Relaxed crystal structures

Li2MgS2 (P-4m2), relaxed in HSE06:
{"group": "P-4m2", "cell": {"a": 3.923, "c": 5.889}, "sites": [["Mg", "1a", 0, 0, 0], ["Li", "1c", 0.5, 0.5, 0.5], ["Li", "1d", 0, 0, 0.5], ["S", "2g", 0, 0.5, 0.2583]]}

Li2MgS2 (P3m1), relaxed in HSE06:
{"group": "P3m1", "cell": {"a": 4.009, "c": 6.332}, "sites": [["Li", "1a", 0, 0, 0.02], ["Li", "1c", "2/3", "1/3", 0.2941], ["Mg", "1b", "1/3", "2/3", 0.5937], ["S", "1b", "1/3", "2/3", 0.2057], ["S", "1c", "2/3", "1/3", 0.7109]]}

Cs2Mg3S4 (C222), relaxed in HSE06:
{"group": "C222", "cell": {"a": 6.008, "b": 14.148, "c": 6.002}, "sites": [["Mg", "2b", 0, 0.5, 0], ["Mg", "2c", 0.5, 0, 0.5], ["Mg", "2d", 0, 0, 0.5], ["Cs", "4k", 0.25, 0.25, 0.7583], ["S", "8l", 0.2617, 0.0924, 0.2618]]}

Mg2SiS4 (I-42m), relaxed in HSE06:
{"group": "I-42m", "cell": {"a": 5.923, "c": 9.405}, "sites": [["Si", "2a", 0, 0, 0], ["Mg", "4d", 0, 0.5, 0.25], ["S", "8i", 0.2179, 0.2179, 0.1155]]}
